Relaxed structures: P21/c MoO2(10-1) on F-43m InAs(110)

4 cells of MoO2(10-1) on 4 of InAs(110), with [111] along [1-1-2]; the film is strained by +1.4% and −4.6% in the plane and +2.4% along its normal. The learned potential PET-MAD placed the film on the substrate, for up to three pairs of terminations. DFT then relaxed up to 6 Å on each side of the interface, with the rest of the substrate held and the rest of the film rigid, and the same atoms of each slab alone.

The interface (44 As, 44 In, 40 Mo and 80 O atoms), relaxed in r2SCAN+rVV10:
208
Lattice="4.3047 6.0877 0 -12.914 6.0877 0 0 0 50.4" pbc="T T F"
As -2.147 1.722 7.483
As -10.756 7.81 7.483
As -6.452 7.81 7.483
As -2.147 7.81 7.483
In 0.003 0.433 8.216
In -8.607 6.521 8.216
In -4.302 6.521 8.216
In 0.003 6.521 8.216
In -2.143 3.034 9.795
In -10.752 9.122 9.795
In -6.447 9.122 9.795
In -2.143 9.122 9.795
As -8.6 4.554 9.917
As -4.296 4.554 9.917
As 0.009 4.554 9.917
As -8.6 10.642 9.917
As -2.148 1.553 12.01
As -10.758 7.641 12.01
As -6.453 7.641 12.01
As -2.148 7.641 12.01
In 0.003 0.021 12.069
In -8.606 6.109 12.069
In -4.302 6.109 12.069
In 0.003 6.109 12.069
In -6.457 3.044 14.187
In -2.152 3.044 14.187
In 2.152 3.044 14.187
As -8.609 4.566 14.187
As -4.305 4.566 14.187
As 0 4.566 14.187
In -6.457 9.132 14.187
As -8.609 10.653 14.187
In 0 0 16.339
As -2.152 1.522 16.339
In -8.609 6.088 16.339
In -4.305 6.088 16.339
In 0 6.088 16.339
As -10.762 7.61 16.339
As -6.457 7.61 16.339
As -2.152 7.61 16.339
In -6.457 3.044 18.491
In -2.152 3.044 18.491
In 2.152 3.044 18.491
As -8.609 4.566 18.491
As -4.305 4.566 18.491
As 0 4.566 18.491
In -6.457 9.132 18.491
As -8.609 10.653 18.491
In 0 0 20.644
As -2.152 1.522 20.644
In -8.609 6.088 20.644
In -4.305 6.088 20.644
In 0 6.088 20.644
As -10.762 7.61 20.644
As -6.457 7.61 20.644
As -2.152 7.61 20.644
In -6.457 3.044 22.796
In -2.152 3.044 22.796
In 2.152 3.044 22.796
As -8.609 4.566 22.796
As -4.305 4.566 22.796
As 0 4.566 22.796
In -6.457 9.132 22.796
As -8.609 10.653 22.796
In -8.637 6.093 24.919
In 0.094 6.139 24.908
In -4.205 6.17 24.866
As -6.441 7.539 24.883
As -10.808 7.576 24.936
As -2.09 1.622 25.034
In 4.264 6.06 24.976
As -2.058 7.693 24.992
As -8.743 4.47 26.979
As -4.219 4.746 27.045
As -8.566 10.411 27.008
In -6.419 3.262 27.085
In -2.033 3.354 27.111
As 0.16 4.744 27.133
In -6.468 8.871 27.132
In -10.794 9.014 27.135
In 0.214 6.871 28.729
As -1.496 1.364 28.753
In -3.964 6.298 29.148
In -8.515 5.813 29.187
As -10.97 7.128 29.192
As -6.409 7.323 29.218
As -1.994 8.15 29.396
In -8.779 11.017 29.524
O -2.082 5.252 30.326
O -8.661 9.059 30.53
O -1.277 1.69 30.635
O -7.651 4.631 30.71
O -4.609 4.904 30.684
O 0.706 6.208 30.687
O -11.242 8.213 30.662
O -5.726 9.671 30.783
Mo -6.081 3.703 31.541
Mo 0.365 0.754 31.6
Mo -7.084 8.321 31.552
Mo -0.648 5.159 31.726
Mo -9.47 7.788 31.748
Mo 2.335 6.23 31.807
Mo -4.181 9.346 31.833
Mo -3.066 4.599 31.853
O -4.255 3.082 32.452
O -10.72 6.251 32.489
O -5.329 7.736 32.487
O 1.118 4.648 32.595
O -7.948 6.95 32.74
O -2.6 8.467 32.748
O 3.86 5.477 32.777
O -1.538 3.874 32.911
O -6.076 4.997 33.037
O -0.739 6.518 33.002
O -7.168 9.604 33.043
O 0.368 1.983 33.086
O -3.363 5.893 33.155
O -9.786 8.938 33.235
O -2.302 1.306 33.276
O -8.734 4.38 33.286
Mo -5.154 6.458 34.046
Mo 1.319 3.406 34.097
Mo -10.55 4.975 34.051
Mo 0.222 7.969 34.067
Mo -7.493 5.766 34.211
Mo -2.146 7.278 34.212
Mo -8.583 10.306 34.232
Mo -1.051 2.658 34.287
O -2.866 3.196 35.105
O 2.546 4.751 35.088
O -9.296 6.298 35.064
O -3.918 7.805 35.068
O -5.485 2.599 35.236
O -11.943 5.667 35.238
O -6.537 7.189 35.231
O -0.084 4.102 35.275
O -4.717 5.249 35.519
O 0.653 6.756 35.529
O -5.8 9.834 35.534
O -11.169 8.291 35.55
O -0.866 1.346 35.736
O -7.311 4.424 35.69
O -1.94 5.915 35.664
O -8.386 8.986 35.687
Mo -3.196 4.501 36.548
Mo 2.185 6.023 36.548
Mo -9.653 7.545 36.548
Mo -4.272 9.066 36.548
Mo -5.6 3.921 36.71
Mo -0.219 5.443 36.71
Mo -12.057 6.965 36.71
Mo -6.676 8.487 36.71
O -1.475 4.026 37.59
O 3.906 5.548 37.59
O -7.932 7.07 37.59
O -2.551 8.592 37.59
O -4.093 3.197 37.753
O 1.288 4.719 37.753
O -10.55 6.241 37.753
O -5.169 7.763 37.753
O -2.252 1.254 38.016
O -8.71 4.297 38.016
O -3.329 5.819 38.016
O -9.786 8.863 38.016
O 0.505 2.151 38.184
O -5.952 5.195 38.184
O -0.571 6.717 38.184
O -7.028 9.761 38.184
Mo -1.283 2.689 39.026
Mo -7.74 5.733 39.026
Mo -2.359 7.255 39.026
Mo -8.816 10.299 39.026
Mo -3.663 1.978 39.16
Mo 1.718 3.5 39.16
Mo -10.12 5.022 39.16
Mo -4.739 6.544 39.16
O -0.079 4.029 40.09
O -6.536 7.073 40.09
O -1.155 8.595 40.09
O -7.612 11.639 40.09
O -2.692 3.405 40.215
O 2.689 4.927 40.215
O -9.149 6.449 40.215
O -3.768 7.971 40.215
O -0.878 1.5 40.56
O -7.335 4.544 40.56
O -1.954 6.066 40.56
O -8.411 9.11 40.56
O -4.611 5.292 40.767
O 0.77 6.814 40.767
O -11.068 8.335 40.767
O -5.687 9.857 40.767
Mo -5.741 3.755 41.459
Mo -0.36 5.277 41.459
Mo -12.198 6.799 41.459
Mo -6.817 8.321 41.459
Mo -2.872 4.64 41.623
Mo 2.509 6.162 41.623
Mo -9.329 7.684 41.623
Mo -3.948 9.206 41.623
O -4.16 3.569 42.548
O 1.221 5.091 42.548
O -10.617 6.612 42.548
O -5.236 8.134 42.548
O -0.453 0.366 42.927
O -6.91 3.41 42.927
O -1.529 4.932 42.927
O -7.986 7.976 42.927

The strained slab of P21/c MoO2(10-1) alone (40 Mo and 80 O atoms), relaxed in r2SCAN+rVV10:
120
Lattice="4.3047 6.0877 0 -12.914 6.0877 0 0 0 25.6" pbc="T T F"
O -1.831 4.798 6.517
O 3.55 6.321 6.517
O -8.288 7.842 6.517
O -2.907 9.365 6.517
O -4.674 5.035 6.983
O 0.707 6.557 6.983
O -11.131 8.079 6.983
O -5.75 9.601 6.983
Mo -5.908 3.809 7.743
Mo -0.528 5.331 7.743
Mo -12.365 6.853 7.743
Mo -6.984 8.375 7.743
Mo -3.07 4.695 7.965
Mo 2.311 6.217 7.965
Mo -9.527 7.739 7.965
Mo -4.146 9.261 7.965
O -4.189 3.175 8.663
O 1.192 4.697 8.663
O -10.646 6.219 8.663
O -5.265 7.741 8.663
O -1.454 3.895 8.855
O -7.911 6.939 8.855
O -2.53 8.46 8.855
O -8.987 11.504 8.855
O 0.384 1.951 9.258
O -6.073 4.995 9.258
O -0.692 6.517 9.258
O -7.149 9.56 9.258
O -2.243 1.369 9.368
O -8.7 4.412 9.368
O -3.319 5.934 9.368
O -9.776 8.978 9.368
Mo 1.339 3.417 10.267
Mo -5.118 6.461 10.267
Mo 0.262 7.983 10.267
Mo -6.195 11.027 10.267
Mo -1.027 2.724 10.386
Mo -7.484 5.768 10.386
Mo -2.103 7.29 10.386
Mo -8.56 10.333 10.386
O -2.819 3.266 11.222
O 2.562 4.788 11.222
O -9.276 6.31 11.222
O -3.895 7.832 11.222
O -5.45 2.642 11.41
O -0.069 4.164 11.41
O -11.907 5.686 11.41
O -6.526 7.208 11.41
O -4.69 5.279 11.709
O 0.691 6.801 11.709
O -11.147 8.323 11.709
O -5.766 9.845 11.708
O -0.836 1.407 11.87
O -7.293 4.451 11.87
O -1.912 5.973 11.87
O -8.369 9.017 11.87
Mo -3.168 4.526 12.718
Mo 2.213 6.047 12.718
Mo -9.625 7.569 12.718
Mo -4.244 9.091 12.718
Mo -5.573 3.946 12.879
Mo -0.192 5.468 12.879
Mo -12.03 6.99 12.879
Mo -6.649 8.512 12.879
O -1.447 4.051 13.759
O 3.933 5.573 13.759
O -7.904 7.095 13.759
O -2.524 8.617 13.759
O -4.065 3.222 13.922
O 1.315 4.744 13.922
O -10.522 6.266 13.922
O -5.142 7.788 13.922
O -2.225 1.278 14.185
O -8.682 4.322 14.185
O -3.301 5.844 14.185
O -9.758 8.888 14.185
O 0.532 2.176 14.354
O -5.925 5.22 14.354
O -0.544 6.742 14.354
O -7.001 9.786 14.354
Mo -1.256 2.714 15.196
Mo -7.713 5.758 15.196
Mo -2.332 7.28 15.196
Mo -8.789 10.324 15.196
Mo -3.635 2.003 15.329
Mo 1.745 3.525 15.329
Mo -10.092 5.047 15.329
Mo -4.712 6.569 15.329
O -0.052 4.054 16.259
O -6.509 7.098 16.259
O -1.128 8.62 16.259
O -7.585 11.664 16.259
O -2.665 3.43 16.384
O 2.716 4.952 16.384
O -9.122 6.474 16.384
O -3.741 7.996 16.384
O -0.85 1.525 16.73
O -7.307 4.569 16.73
O -1.926 6.091 16.73
O -8.383 9.135 16.73
O -4.583 5.316 16.937
O 0.797 6.838 16.937
O -11.04 8.36 16.937
O -5.66 9.882 16.937
Mo -5.714 3.78 17.628
Mo -0.333 5.302 17.628
Mo -12.171 6.824 17.628
Mo -6.79 8.346 17.628
Mo -2.845 4.665 17.793
Mo 2.536 6.187 17.793
Mo -9.302 7.709 17.793
Mo -3.921 9.231 17.793
O -4.132 3.594 18.718
O 1.249 5.115 18.718
O -10.589 6.637 18.718
O -5.208 8.159 18.718
O -0.426 0.391 19.097
O -6.883 3.435 19.097
O -1.502 4.957 19.097
O -7.959 8.001 19.097
